Relaxed surfaces of CuBe3 (P63/mmc)

Miller indices refer to the conventional cell with roughly a = 4.7 Å, c = 3.7 Å. A slab's termination, or an adsorbate's site, needn't be the most stable one. Unless it was free, the lattice is the bulk crystal's, which may come from another functional.

A (0001) slab with Cl added as an adsorbate (Be54ClCu18), relaxed in r2SCAN with the first 36 atoms held:
73
Lattice="0 8.0672 0 -6.9864 4.0336 0 0 0 23.5085" pbc="T T F"
Be -1.137 0.656 5.801
Cu -4.658 2.689 5.83
Be -2.329 2.721 5.801
Cu 0 2.689 5.83
Be -5.85 4.69 5.801
Be -3.466 4.69 5.801
Be -1.192 4.69 5.801
Cu -2.329 6.723 5.83
Be -4.658 6.755 5.801
Be 0 6.755 5.801
Be -5.794 8.724 5.801
Be -3.521 8.724 5.801
Cu -2.329 1.345 7.689
Be 0 1.32 7.701
Be -5.843 3.374 7.701
Be -3.472 3.374 7.701
Be -1.186 3.374 7.701
Cu -4.658 5.378 7.689
Be -2.329 5.353 7.701
Cu 0 5.378 7.689
Be -5.801 7.407 7.701
Be -3.515 7.407 7.701
Be -1.143 7.407 7.701
Be -4.658 9.387 7.701
Be -1.147 0.662 9.57
Cu -4.658 2.689 9.57
Be -2.329 2.709 9.57
Cu 0 2.689 9.57
Be -5.839 4.696 9.57
Be -3.476 4.696 9.57
Be -1.181 4.696 9.57
Be -4.658 6.742 9.57
Cu -2.329 6.723 9.57
Be 0 6.742 9.57
Be -5.805 8.73 9.57
Be -3.51 8.73 9.57
Be -1.188 3.364 11.43
Be -6.977 5.356 11.43
Be -2.338 5.356 11.43
Be -5.807 7.414 11.43
Be -3.508 7.414 11.43
Be -1.141 7.398 11.43
Cu -2.322 1.341 11.454
Be -5.823 3.362 11.454
Be -3.492 3.362 11.454
Cu -4.658 5.386 11.454
Cu -0.007 5.374 11.454
Be -4.658 9.411 11.454
Be -1.126 0.65 13.282
Be -2.331 2.706 13.332
Cu 0 2.689 13.29
Be -5.835 4.695 13.332
Be -3.48 4.695 13.332
Be -1.202 4.684 13.282
Cu -2.329 6.723 13.29
Be -4.658 6.766 13.282
Be -5.806 8.733 13.332
Be -3.509 8.733 13.332
Be -6.984 10.773 13.332
Cu -4.658 2.689 13.381
Cu -2.298 1.327 15.144
Cu -4.658 5.414 15.144
Cu -0.031 5.36 15.144
Be -0.015 1.348 15.193
Be -1.154 3.373 15.193
Be -2.314 5.381 15.193
Be -5.817 7.381 15.193
Be -3.498 7.381 15.193
Be -1.174 7.406 15.193
Be -5.915 3.415 15.265
Be -3.4 3.415 15.265
Be -4.658 9.304 15.265
Cl -4.658 2.689 16.871

A (0001) slab with Cl added as an adsorbate (Be54ClCu18), relaxed in r2SCAN with the first 36 atoms held:
73
Lattice="0 8.0672 0 -6.9864 4.0336 0 0 0 23.5085" pbc="T T F"
Be -1.137 0.656 5.801
Cu -4.658 2.689 5.83
Be -2.329 2.721 5.801
Cu 0 2.689 5.83
Be -5.85 4.69 5.801
Be -3.466 4.69 5.801
Be -1.192 4.69 5.801
Cu -2.329 6.723 5.83
Be -4.658 6.755 5.801
Be 0 6.755 5.801
Be -5.794 8.724 5.801
Be -3.521 8.724 5.801
Cu -2.329 1.345 7.689
Be 0 1.32 7.701
Be -5.843 3.374 7.701
Be -3.472 3.374 7.701
Be -1.186 3.374 7.701
Cu -4.658 5.378 7.689
Be -2.329 5.353 7.701
Cu 0 5.378 7.689
Be -5.801 7.407 7.701
Be -3.515 7.407 7.701
Be -1.143 7.407 7.701
Be -4.658 9.387 7.701
Be -1.147 0.662 9.57
Cu -4.658 2.689 9.57
Be -2.329 2.709 9.57
Cu 0 2.689 9.57
Be -5.839 4.696 9.57
Be -3.476 4.696 9.57
Be -1.181 4.696 9.57
Be -4.658 6.742 9.57
Cu -2.329 6.723 9.57
Be 0 6.742 9.57
Be -5.805 8.73 9.57
Be -3.51 8.73 9.57
Cu -2.32 1.34 11.435
Be -1.191 3.367 11.422
Be -6.974 5.35 11.44
Be -2.341 5.35 11.44
Cu -0.008 5.373 11.435
Be -5.801 7.411 11.426
Be -3.514 7.411 11.426
Be -1.138 7.4 11.422
Be -5.819 3.362 11.467
Be -3.496 3.362 11.467
Cu -4.658 5.383 11.455
Be -4.658 9.414 11.459
Be -2.326 2.702 13.32
Cu -0.013 2.696 13.278
Be -1.186 4.691 13.274
Cu -2.315 6.73 13.278
Be -0.002 6.736 13.32
Be -4.658 6.756 13.333
Be -5.811 8.709 13.284
Be -3.504 8.709 13.284
Be -1.143 8.725 13.274
Be -5.834 4.69 13.353
Be -3.481 4.69 13.353
Cu -4.658 10.746 13.42
Be -0.073 1.362 15.141
Be -2.256 5.396 15.141
Be -4.658 9.221 15.13
Be -1.159 3.393 15.185
Cu -4.658 5.426 15.202
Be -5.84 7.39 15.21
Be -3.475 7.39 15.21
Be -1.17 7.426 15.185
Cu -6.969 9.404 15.152
Cu -2.346 9.404 15.152
Be -3.407 3.376 15.305
Be -5.908 11.443 15.305
Cl -4.658 3.668 16.963

A (0001) slab with Cl added as an adsorbate (Be54ClCu18), relaxed in r2SCAN with the first 36 atoms held:
73
Lattice="0 8.0672 0 -6.9864 4.0336 0 0 0 23.5085" pbc="T T F"
Be -1.137 0.656 5.801
Cu -4.658 2.689 5.83
Be -2.329 2.721 5.801
Cu 0 2.689 5.83
Be -5.85 4.69 5.801
Be -3.466 4.69 5.801
Be -1.192 4.69 5.801
Cu -2.329 6.723 5.83
Be -4.658 6.755 5.801
Be 0 6.755 5.801
Be -5.794 8.724 5.801
Be -3.521 8.724 5.801
Cu -2.329 1.345 7.689
Be 0 1.32 7.701
Be -5.843 3.374 7.701
Be -3.472 3.374 7.701
Be -1.186 3.374 7.701
Cu -4.658 5.378 7.689
Be -2.329 5.353 7.701
Cu 0 5.378 7.689
Be -5.801 7.407 7.701
Be -3.515 7.407 7.701
Be -1.143 7.407 7.701
Be -4.658 9.387 7.701
Be -1.147 0.662 9.57
Cu -4.658 2.689 9.57
Be -2.329 2.709 9.57
Cu 0 2.689 9.57
Be -5.839 4.696 9.57
Be -3.476 4.696 9.57
Be -1.181 4.696 9.57
Be -4.658 6.742 9.57
Cu -2.329 6.723 9.57
Be 0 6.742 9.57
Be -5.805 8.73 9.57
Be -3.51 8.73 9.57
Cu -2.322 1.341 11.446
Be 0 1.322 11.446
Be -5.841 3.372 11.446
Be -3.473 3.37 11.425
Be -1.182 3.374 11.425
Cu -4.664 5.374 11.446
Be -2.331 5.356 11.425
Cu 0 5.386 11.446
Be -5.804 7.407 11.425
Be -3.513 7.404 11.425
Be -1.145 7.406 11.446
Be -4.656 9.39 11.425
Be -1.135 0.655 13.329
Cu -4.64 2.679 13.312
Be -2.33 2.729 13.274
Cu 0 2.71 13.312
Be -5.852 4.689 13.329
Be -3.458 4.687 13.274
Be -1.198 4.685 13.274
Cu -2.347 6.712 13.312
Be -4.657 6.762 13.274
Be 0 6.757 13.329
Be -5.788 8.719 13.274
Be -3.528 8.72 13.274
Cu -2.385 1.377 15.107
Cu 0 5.313 15.107
Cu -4.601 5.411 15.107
Be 0 1.389 15.201
Be -5.784 3.339 15.201
Be -3.445 3.394 15.182
Be -1.217 3.387 15.182
Be -2.324 5.32 15.182
Be -5.769 7.42 15.182
Be -3.541 7.428 15.182
Be -1.203 7.373 15.201
Be -4.662 9.354 15.182
Cl 0 0 16.825

A (0001) slab with OH added as an adsorbate (Be54Cu18HO), relaxed in r2SCAN with the first 36 atoms held:
74
Lattice="0 8.0672 0 -6.9864 4.0336 0 0 0 23.5085" pbc="T T F"
Be -1.137 0.656 5.801
Cu -4.658 2.689 5.83
Be -2.329 2.721 5.801
Cu 0 2.689 5.83
Be -5.85 4.69 5.801
Be -3.466 4.69 5.801
Be -1.192 4.69 5.801
Cu -2.329 6.723 5.83
Be -4.658 6.755 5.801
Be 0 6.755 5.801
Be -5.794 8.724 5.801
Be -3.521 8.724 5.801
Cu -2.329 1.345 7.689
Be 0 1.32 7.701
Be -5.843 3.374 7.701
Be -3.472 3.374 7.701
Be -1.186 3.374 7.701
Cu -4.658 5.378 7.689
Be -2.329 5.353 7.701
Cu 0 5.378 7.689
Be -5.801 7.407 7.701
Be -3.515 7.407 7.701
Be -1.143 7.407 7.701
Be -4.658 9.387 7.701
Be -1.147 0.662 9.57
Cu -4.658 2.689 9.57
Be -2.329 2.709 9.57
Cu 0 2.689 9.57
Be -5.839 4.696 9.57
Be -3.476 4.696 9.57
Be -1.181 4.696 9.57
Be -4.658 6.742 9.57
Cu -2.329 6.723 9.57
Be 0 6.742 9.57
Be -5.805 8.73 9.57
Be -3.51 8.73 9.57
Be 0 1.325 11.436
Be -5.833 3.375 11.438
Be -3.476 3.364 11.438
Be -1.181 3.371 11.436
Be -2.322 5.362 11.438
Be -5.805 7.404 11.436
Be -3.51 7.397 11.438
Be -1.154 7.408 11.438
Be -4.664 9.395 11.438
Cu -4.655 5.376 11.454
Cu 0 5.381 11.454
Cu -2.331 9.41 11.454
Be -1.144 0.681 13.338
Cu -4.658 2.689 13.332
Be -2.31 2.702 13.338
Cu 0 2.689 13.294
Be -5.842 4.715 13.338
Be -3.449 4.68 13.281
Be -1.166 4.683 13.339
Be -4.676 6.735 13.338
Cu -2.329 6.722 13.332
Be 0 6.774 13.282
Be -5.82 8.717 13.339
Be -3.538 8.713 13.281
Cu -4.582 5.334 15.14
Cu 0 5.465 15.14
Cu -2.405 9.368 15.14
Be -5.829 3.382 15.228
Be -3.471 3.357 15.228
Be -2.314 5.361 15.228
Be -3.515 7.391 15.228
Be -1.157 7.415 15.228
Be -4.672 9.394 15.228
Be 0 1.272 15.276
Be -1.227 3.397 15.276
Be -5.759 7.431 15.276
O 0 2.688 16.207
H 0 2.688 17.171

A (0001) slab with OH added as an adsorbate (Be54Cu18HO), relaxed in r2SCAN with the first 36 atoms held:
74
Lattice="0 8.0672 0 -6.9864 4.0336 0 0 0 23.5085" pbc="T T F"
Be -1.137 0.656 5.801
Cu -4.658 2.689 5.83
Be -2.329 2.721 5.801
Cu 0 2.689 5.83
Be -5.85 4.69 5.801
Be -3.466 4.69 5.801
Be -1.192 4.69 5.801
Cu -2.329 6.723 5.83
Be -4.658 6.755 5.801
Be 0 6.755 5.801
Be -5.794 8.724 5.801
Be -3.521 8.724 5.801
Cu -2.329 1.345 7.689
Be 0 1.32 7.701
Be -5.843 3.374 7.701
Be -3.472 3.374 7.701
Be -1.186 3.374 7.701
Cu -4.658 5.378 7.689
Be -2.329 5.353 7.701
Cu 0 5.378 7.689
Be -5.801 7.407 7.701
Be -3.515 7.407 7.701
Be -1.143 7.407 7.701
Be -4.658 9.387 7.701
Be -1.147 0.662 9.57
Cu -4.658 2.689 9.57
Be -2.329 2.709 9.57
Cu 0 2.689 9.57
Be -5.839 4.696 9.57
Be -3.476 4.696 9.57
Be -1.181 4.696 9.57
Be -4.658 6.742 9.57
Cu -2.329 6.723 9.57
Be 0 6.742 9.57
Be -5.805 8.73 9.57
Be -3.51 8.73 9.57
Cu -2.322 1.341 11.445
Be 0 1.324 11.445
Be -5.84 3.371 11.445
Be -3.476 3.368 11.431
Be -1.179 3.373 11.431
Cu -4.664 5.374 11.445
Be -2.331 5.36 11.431
Cu 0 5.386 11.445
Be -5.807 7.406 11.431
Be -3.51 7.402 11.431
Be -1.147 7.405 11.445
Be -4.655 9.393 11.431
Be -1.138 0.657 13.317
Cu -4.645 2.682 13.335
Be -2.333 2.727 13.283
Cu 0 2.703 13.335
Be -5.849 4.691 13.317
Be -3.458 4.69 13.283
Be -1.195 4.683 13.283
Cu -2.341 6.715 13.335
Be -4.654 6.76 13.283
Be 0 6.753 13.317
Be -5.791 8.717 13.283
Be -3.528 8.724 13.283
Cu -2.414 1.393 15.106
Cu 0 5.28 15.106
Cu -4.573 5.427 15.106
Be -3.459 3.405 15.22
Be -1.219 3.369 15.22
Be -2.308 5.327 15.22
Be -5.767 7.403 15.22
Be -3.527 7.439 15.22
Be -4.678 9.36 15.22
Be 0 1.389 15.251
Be -5.784 3.339 15.251
Be -1.203 7.373 15.251
O 0 0 16.211
H 0 0 17.173
